Relaxed structures: P-3m1 ZrS2(0001) on R-3m BaGeF6(11-20)

8 cells of ZrS2(0001) on 3 of BaGeF6(11-20), with [11-20] along [0001]; the film is strained by −1.1% and −4.0% in the plane and +2.8% along its normal. The learned potential PET-MAD placed the film on the substrate, for up to three pairs of terminations. DFT then relaxed up to 6 Å on each side of the interface, with the rest of the substrate held and the rest of the film rigid, and the same atoms of each slab alone.

The interface (15 Ba, 90 F, 15 Ge, 64 S and 32 Zr atoms), relaxed in r2SCAN+rVV10:
216
Lattice="3.4507 6.157 0 -10.9857 6.157 0 0 0 53.76" pbc="T T F"
F -4.206 2.369 6.589
F 0.606 2.369 6.589
F -1.97 3.779 6.588
F -5.568 8.526 6.589
F -8.143 9.936 6.588
F -3.331 9.936 6.588
F -2.259 1.449 7.8
Ge -3.086 3.074 7.773
F -3.91 4.699 7.803
F 0.902 4.699 7.803
F -8.432 7.606 7.8
F -3.62 7.606 7.8
Ge -9.259 9.231 7.773
Ge -4.447 9.231 7.773
F -5.272 10.856 7.803
Ba -6.171 6.154 7.94
Ba -1.359 6.154 7.94
Ba -7.533 12.311 7.94
F -4.194 2.46 9.085
F 0.618 2.46 9.085
F -1.975 3.693 9.082
F -5.555 8.617 9.085
F -8.149 9.85 9.082
F -3.336 9.85 9.082
F -9.729 5.569 10.29
F -4.917 5.569 10.29
F -0.105 5.569 10.29
F -7.429 6.743 10.289
F -2.617 6.743 10.289
F 2.195 6.743 10.289
Ba -0.681 3.077 11.479
F -7.849 4.512 11.536
F -3.037 4.512 11.536
F 1.775 4.512 11.536
Ge -8.579 6.155 11.55
Ge -3.767 6.155 11.55
Ge 1.046 6.155 11.55
F -9.308 7.798 11.534
F -4.496 7.798 11.534
F 0.316 7.798 11.534
Ba -6.855 9.234 11.479
Ba -2.043 9.234 11.479
F -9.739 5.57 12.79
F -4.926 5.57 12.79
F -0.114 5.57 12.79
F -7.421 6.744 12.79
F -2.608 6.744 12.79
F 2.204 6.744 12.79
F -4.246 2.491 13.918
F 0.566 2.491 13.918
F -1.928 3.666 13.918
F -5.607 8.648 13.918
F -8.101 9.823 13.918
F -3.289 9.823 13.918
Ba 0 0 15.172
F -2.351 1.429 15.172
Ge -3.087 3.078 15.172
Ge 1.725 3.078 15.172
F -3.822 4.727 15.172
F 0.99 4.728 15.172
Ba -6.174 6.157 15.172
Ba -1.361 6.157 15.172
F -8.525 7.586 15.172
F -3.713 7.587 15.172
Ge -4.448 9.235 15.172
F -5.184 10.884 15.172
F -4.246 2.491 16.426
F 0.566 2.491 16.426
F -1.928 3.666 16.426
F -5.607 8.648 16.426
F -8.101 9.823 16.426
F -3.289 9.823 16.426
F -9.739 5.57 17.553
F -4.926 5.57 17.553
F -0.114 5.57 17.553
F -7.421 6.744 17.553
F -2.608 6.744 17.553
F 2.204 6.744 17.553
Ba -0.676 3.07 18.836
F -7.849 4.5 18.778
F -3.034 4.502 18.775
F 1.779 4.503 18.787
Ge -8.574 6.143 18.795
Ge -3.76 6.144 18.795
Ge 1.052 6.146 18.796
F -9.307 7.785 18.826
F -4.496 7.783 18.825
F 0.315 7.786 18.829
Ba -6.858 9.226 18.835
Ba -2.043 9.227 18.83
F -7.407 6.71 20.048
F -2.592 6.716 20.046
F 2.218 6.719 20.048
F -4.898 5.548 20.065
F -9.715 5.551 20.063
F -0.084 5.555 20.068
F -2.013 3.709 21.157
F -5.618 8.61 21.219
F -3.399 9.844 21.173
F -8.178 9.857 21.221
F -4.246 2.513 21.251
F 0.581 2.476 21.254
F -2.282 1.449 22.448
Ba -6.177 6.129 22.389
Ba 3.444 6.147 22.404
Ba -1.344 6.177 22.395
Ge -3.064 3.098 22.502
F -8.436 7.593 22.47
F -3.647 7.59 22.453
Ge -9.258 9.219 22.537
Ge -4.477 9.211 22.494
F -5.295 10.838 22.535
F -3.858 4.739 22.56
F 0.909 4.694 22.577
F -1.84 3.751 23.614
F -3.307 9.888 23.644
F 0.64 2.33 23.738
F -4.145 2.432 23.741
F -5.569 8.5 23.704
F -8.103 9.889 23.711
S -0.698 0.92 26.311
S 1.025 4.026 26.35
S -8.035 7.068 26.293
S -6.309 10.169 26.33
S -6.127 3.999 26.414
S -2.572 4.012 26.424
S -4.408 7.05 26.365
S -0.839 7.058 26.38
Zr -2.493 1.938 27.848
Zr -7.978 5.019 27.831
Zr -9.863 8.1 27.77
Zr -6.251 8.103 27.787
Zr -8.14 11.171 27.812
Zr -4.371 5.016 27.923
Zr -0.766 5.008 27.893
Zr -2.647 8.099 27.868
S -0.674 2.922 29.32
S 1.051 6.033 29.336
S -9.806 6.056 29.289
S -6.219 6.075 29.332
S -8.079 9.105 29.274
S -4.491 9.12 29.315
S -4.301 2.935 29.365
S -2.574 6.051 29.382
S -0.625 0.896 32.288
S -6.118 3.975 32.288
S -2.509 3.975 32.288
S 1.1 3.975 32.288
S -8.002 7.053 32.288
S -4.392 7.053 32.288
S -0.783 7.053 32.288
S -6.276 10.132 32.288
Zr -2.446 1.916 33.776
Zr -7.939 4.995 33.776
Zr -4.33 4.995 33.776
Zr -0.72 4.995 33.776
Zr -9.822 8.073 33.776
Zr -6.213 8.073 33.776
Zr -2.604 8.073 33.776
Zr -8.097 11.152 33.776
S -4.266 2.937 35.263
S -0.657 2.937 35.263
S -9.759 6.015 35.263
S -6.15 6.016 35.263
S -2.541 6.015 35.263
S 1.068 6.016 35.263
S -8.034 9.094 35.263
S -4.425 9.094 35.263
S -0.625 0.896 38.311
S -6.118 3.975 38.311
S -2.509 3.975 38.311
S 1.1 3.975 38.311
S -8.002 7.053 38.311
S -4.392 7.053 38.311
S -0.783 7.053 38.311
S -6.276 10.132 38.311
Zr -2.446 1.916 39.799
Zr -7.939 4.995 39.799
Zr -4.33 4.995 39.799
Zr -0.72 4.995 39.799
Zr -9.822 8.073 39.799
Zr -6.213 8.073 39.799
Zr -2.604 8.073 39.799
Zr -8.097 11.152 39.799
S -4.266 2.937 41.286
S -0.657 2.937 41.286
S -9.759 6.015 41.286
S -6.15 6.016 41.286
S -2.541 6.015 41.286
S 1.068 6.016 41.286
S -8.034 9.094 41.286
S -4.425 9.094 41.286
S -0.592 0.871 44.235
S -6.084 3.95 44.235
S -2.475 3.95 44.235
S 1.134 3.95 44.235
S -7.968 7.028 44.235
S -4.359 7.028 44.235
S -0.75 7.028 44.235
S -6.243 10.107 44.235
Zr -2.413 1.882 45.715
Zr -7.906 4.961 45.715
Zr -4.296 4.961 45.715
Zr -0.687 4.961 45.715
Zr -9.789 8.039 45.715
Zr -6.18 8.039 45.715
Zr -2.571 8.039 45.715
Zr -8.064 11.118 45.715
S -4.225 2.908 47.202
S -0.616 2.908 47.202
S -9.718 5.987 47.202
S -6.109 5.987 47.202
S -2.5 5.987 47.202
S 1.109 5.987 47.202
S -7.992 9.065 47.202
S -4.383 9.065 47.202

The strained slab of P-3m1 ZrS2(0001) alone (64 S and 32 Zr atoms), relaxed in r2SCAN+rVV10:
96
Lattice="3.4507 6.157 0 -10.9857 6.157 0 0 0 34.56" pbc="T T F"
S -0.668 0.913 6.879
S -6.161 3.993 6.88
S -2.552 3.992 6.881
S 1.056 3.991 6.881
S -8.046 7.07 6.879
S -4.436 7.07 6.879
S -0.827 7.07 6.88
S -6.319 10.15 6.879
Zr -2.482 1.931 8.363
Zr -7.976 5.009 8.367
Zr -4.366 5.009 8.368
Zr -0.757 5.009 8.368
Zr -9.858 8.088 8.366
Zr -6.25 8.088 8.363
Zr -2.64 8.088 8.364
Zr -8.134 11.167 8.366
S -4.303 2.95 9.845
S -0.696 2.951 9.845
S -9.797 6.029 9.847
S -6.188 6.03 9.846
S -2.578 6.031 9.847
S 1.031 6.03 9.846
S -8.071 9.109 9.845
S -4.462 9.108 9.845
S -0.621 0.883 12.768
S -6.113 3.961 12.768
S -2.504 3.961 12.768
S 1.105 3.962 12.768
S -7.997 7.04 12.768
S -4.388 7.04 12.768
S -0.779 7.04 12.768
S -6.272 10.118 12.768
Zr -2.441 1.903 14.256
Zr -7.934 4.981 14.256
Zr -4.325 4.981 14.256
Zr -0.716 4.981 14.256
Zr -9.818 8.06 14.256
Zr -6.209 8.06 14.256
Zr -2.6 8.06 14.256
Zr -8.093 11.138 14.256
S -4.262 2.924 15.743
S -0.653 2.924 15.743
S -9.755 6.002 15.743
S -6.146 6.002 15.743
S -2.537 6.002 15.743
S 1.073 6.002 15.743
S -8.029 9.081 15.743
S -4.42 9.081 15.743
S -0.621 0.883 18.791
S -6.113 3.961 18.791
S -2.504 3.961 18.791
S 1.105 3.962 18.791
S -7.997 7.04 18.791
S -4.388 7.04 18.791
S -0.779 7.04 18.791
S -6.272 10.118 18.791
Zr -2.441 1.903 20.278
Zr -7.934 4.981 20.278
Zr -4.325 4.981 20.278
Zr -0.716 4.981 20.278
Zr -9.818 8.06 20.278
Zr -6.209 8.06 20.278
Zr -2.6 8.06 20.278
Zr -8.093 11.138 20.278
S -4.262 2.924 21.766
S -0.653 2.924 21.766
S -9.755 6.002 21.766
S -6.146 6.002 21.766
S -2.537 6.002 21.766
S 1.073 6.002 21.766
S -8.029 9.081 21.766
S -4.42 9.081 21.766
S -0.587 0.858 24.715
S -6.08 3.937 24.715
S -2.471 3.937 24.715
S 1.138 3.937 24.715
S -7.964 7.015 24.715
S -4.355 7.015 24.715
S -0.746 7.015 24.715
S -6.239 10.094 24.715
Zr -2.408 1.869 26.195
Zr -7.901 4.948 26.195
Zr -4.292 4.948 26.195
Zr -0.683 4.948 26.195
Zr -9.785 8.026 26.195
Zr -6.176 8.026 26.195
Zr -2.567 8.026 26.195
Zr -8.06 11.105 26.195
S -4.221 2.895 27.681
S -0.612 2.895 27.681
S -9.713 5.974 27.681
S -6.104 5.974 27.681
S -2.495 5.974 27.681
S 1.114 5.974 27.681
S -7.988 9.052 27.681
S -4.379 9.052 27.681
